Relaxed surfaces of SbSnBa2O6 (P4/mmm)

Miller indices refer to the conventional cell with roughly a = 5.9 Å, c = 8.4 Å. A slab's termination, or an adsorbate's site, needn't be the most stable one. Unless it was free, the lattice is the bulk crystal's, which may come from another functional.

A (101) slab (12 Ba, 36 O, 6 Sb and 6 Sn atoms), relaxed in r2SCAN+rVV10 with the first 22 atoms held:
60
Lattice="5.912 0 0 0 10.2324 0 0 0 30.276" pbc="T T F"
Sn 2.956 5.109 12.725
Sn 0 10.225 12.725
O 0 1.643 13.894
Ba 2.956 1.71 13.941
O 1.515 4.276 13.902
O 4.397 4.276 13.902
Ba 0 6.8 13.922
O 2.956 6.872 13.973
O 1.521 9.346 13.967
O 4.39 9.346 13.967
Sb 0 3.401 15.138
Sb 2.956 8.517 15.138
Ba 2.956 5.092 16.335
O 1.521 7.688 16.309
O 4.39 7.688 16.309
O 2.956 10.162 16.303
Ba 0 0.002 16.354
O 1.515 2.526 16.374
O 4.397 2.526 16.374
O 0 5.158 16.382
Sn 2.956 1.693 17.551
Sn 0 6.809 17.551
Sn 0 3.398 8.084
Ba 2.956 5.436 9.19
Ba 0 9.964 9.162
O 2.956 0.124 9.286
O 1.482 2.629 9.286
O 4.43 2.629 9.286
O 0 5.082 9.292
O 1.425 7.6 9.361
O 4.487 7.6 9.361
Sb 2.956 1.727 10.293
Sb 0 6.791 10.347
Ba 2.956 8.594 11.372
O 1.494 0.886 11.546
O 4.418 0.886 11.546
O 2.956 3.342 11.529
Ba 0 3.37 11.575
O 1.431 5.943 11.57
O 4.481 5.943 11.57
O 0 8.491 11.612
O 1.47 0.773 18.716
O 4.442 0.773 18.716
O 2.956 3.444 18.707
O 1.534 6.007 18.719
O 4.378 6.007 18.719
Ba 2.956 8.534 18.692
O 0 8.566 18.685
Ba 0 3.337 18.91
Sb 2.956 5.135 19.935
Sb 0 10.183 19.967
O 1.527 4.331 20.926
O 4.385 4.331 20.926
O 0 1.557 20.971
O 2.956 6.833 21.015
O 1.459 9.261 20.966
O 4.453 9.261 20.966
Ba 2.956 1.983 21.117
Ba 0 6.484 21.099
Sn 2.956 8.531 22.18

A (101) slab (12 Ba, 36 O, 6 Sb and 6 Sn atoms), relaxed in r2SCAN+rVV10 with the first 20 atoms held:
60
Lattice="5.912 0 0 0 10.2324 0 0 0 29.1073" pbc="T T F"
O 0 1.643 12.725
O 1.515 4.276 12.733
O 4.397 4.276 12.733
Ba 2.956 1.71 12.772
Ba 0 6.8 12.754
O 2.956 6.872 12.805
O 1.521 9.346 12.798
O 4.39 9.346 12.798
Sb 0 3.401 13.969
Sb 2.956 8.517 13.969
O 1.521 7.688 15.14
O 4.39 7.688 15.14
O 2.956 10.162 15.134
Ba 0 0.002 15.185
O 1.515 2.526 15.206
O 4.397 2.526 15.206
Ba 2.956 5.092 15.166
O 0 5.158 15.213
Sn 2.956 1.693 16.382
Sn 0 6.809 16.382
Ba 0 0 7.902
Ba 2.956 5.094 7.899
O 2.956 0.034 8.173
O 1.515 2.513 8.179
O 4.397 2.513 8.179
O 0 5.149 8.182
O 1.438 7.658 8.18
O 4.474 7.658 8.18
Sb 2.956 1.689 9.129
Sb 0 6.816 9.108
Ba 0 3.391 10.119
Ba 2.956 8.525 10.13
O 2.956 3.359 10.45
O 1.52 0.848 10.473
O 4.392 0.848 10.473
O 1.438 5.996 10.464
O 4.473 5.996 10.464
O 0 8.456 10.497
Sn 2.956 5.13 11.471
Sn 0 10.196 11.501
Ba 0 3.345 17.545
O 1.544 0.927 17.621
O 4.368 0.927 17.621
O 2.956 3.487 17.626
O 1.514 5.92 17.618
O 4.398 5.92 17.618
O 0 8.384 17.61
Ba 2.956 8.567 17.557
Sb 2.956 5.107 18.784
Sb 0 -0.001 19.026
Ba 2.956 1.686 19.827
Ba 0 6.848 19.8
O 2.956 6.776 19.838
O 1.498 4.262 19.863
O 4.414 4.262 19.863
O 1.537 9.275 20.11
O 4.375 9.275 20.11
O 0 1.817 20.151
Sn 0 3.577 21.175
Sn 2.956 8.353 21.271

A (101) slab (24 Ba, 72 O, 12 Sb and 12 Sn atoms), relaxed in r2SCAN+rVV10:
120
Lattice="10.2324 0 0 0 11.8239 0 0 0 30.276" pbc="T T F"
Sn 8.511 8.892 8.102
Sn 3.395 11.801 8.102
Ba 5.274 3.253 9.146
Ba 0.158 5.614 9.145
Ba 10.026 0.266 9.226
Ba 4.909 8.602 9.226
O 7.531 1.375 9.314
O 0.136 2.885 9.342
O 5.253 5.983 9.342
O 2.414 7.493 9.314
O 10.157 9.077 9.321
O 7.602 10.317 9.293
O 2.486 10.376 9.293
O 5.041 11.616 9.321
O 2.635 1.407 9.352
O 2.636 4.311 9.367
O 7.753 4.558 9.367
O 7.752 7.461 9.352
Sb 1.777 2.912 10.344
Sb 6.893 5.956 10.344
Sb 1.622 8.9 10.327
Sb 6.739 11.792 10.327
Ba 8.511 2.964 11.359
Ba 3.395 5.904 11.359
O 5.905 1.399 11.579
O 0.903 1.479 11.584
O 0.853 4.429 11.569
O 5.969 4.439 11.569
O 6.019 7.39 11.584
O 0.788 7.47 11.578
O 3.373 8.89 11.554
Ba 8.51 8.892 11.613
O 0.887 10.305 11.606
O 6.003 10.388 11.606
Ba 3.394 11.8 11.613
O 8.489 11.802 11.554
O 3.339 2.895 11.656
O 8.455 5.973 11.657
Sn 5.11 2.948 12.745
Sn 10.226 5.921 12.744
Sn 10.219 0.003 12.759
Sn 5.103 8.865 12.759
Ba 6.813 0.008 13.933
Ba 1.69 2.964 13.921
Ba 6.806 5.904 13.921
Ba 1.697 8.86 13.933
O 4.26 1.464 14.008
O 9.365 1.494 13.961
O 6.827 2.949 13.954
O 4.251 4.438 13.968
O 9.368 4.431 13.968
O 1.712 5.92 13.954
O 4.249 7.374 13.961
O 9.377 7.404 14.008
O 6.829 8.873 13.993
O 9.367 10.332 13.993
O 4.25 10.361 13.994
O 1.714 11.82 13.993
Sb 8.518 2.957 15.101
Sb 3.401 5.911 15.101
Sb 3.4 -0.001 15.175
Sb 8.516 8.869 15.175
O 5.09 0.008 16.322
O 2.553 1.462 16.315
O 7.657 1.492 16.268
Ba 5.105 2.948 16.343
O 10.205 2.961 16.283
O 2.551 4.449 16.282
O 7.667 4.42 16.283
O 5.088 5.908 16.283
Ba 10.221 5.92 16.343
O 2.542 7.376 16.268
O 7.669 7.406 16.315
O 10.207 8.861 16.322
O 2.551 10.35 16.308
O 7.666 10.343 16.308
Ba 5.112 8.876 16.355
Ba 10.228 11.816 16.355
Sn 6.808 0.009 17.532
Sn 1.699 2.953 17.517
Sn 6.815 5.915 17.517
Sn 1.691 8.86 17.531
O 8.579 0.061 18.619
O 3.462 8.807 18.62
O 0.783 1.478 18.692
O 6.014 1.558 18.698
O 3.429 2.978 18.722
Ba 8.524 2.98 18.663
O 5.915 4.393 18.67
O 0.799 4.476 18.67
Ba 3.408 5.888 18.663
O 8.545 5.89 18.722
O 0.897 7.311 18.697
O 5.899 7.391 18.692
O 5.949 10.341 18.707
O 0.833 10.351 18.707
Ba 8.523 8.876 18.917
Ba 3.407 11.816 18.917
Sb 10.141 0.044 19.932
Sb 5.179 2.988 19.949
Sb 0.063 5.88 19.949
Sb 5.025 8.824 19.932
O 1.549 0.071 20.934
O 9.282 1.549 20.924
O 4.167 7.319 20.924
O 6.665 8.797 20.934
O 4.166 10.223 20.909
O 9.281 10.47 20.909
O 4.387 1.581 20.962
O 6.877 3.165 20.955
O 9.432 4.405 20.983
O 4.315 4.464 20.983
O 1.761 5.704 20.955
O 9.503 7.287 20.962
Ba 1.893 2.69 21.05
Ba 7.008 6.178 21.05
Ba 1.527 9.165 21.13
Ba 6.643 11.526 21.131
Sn 8.523 2.98 22.174
Sn 3.407 5.889 22.174
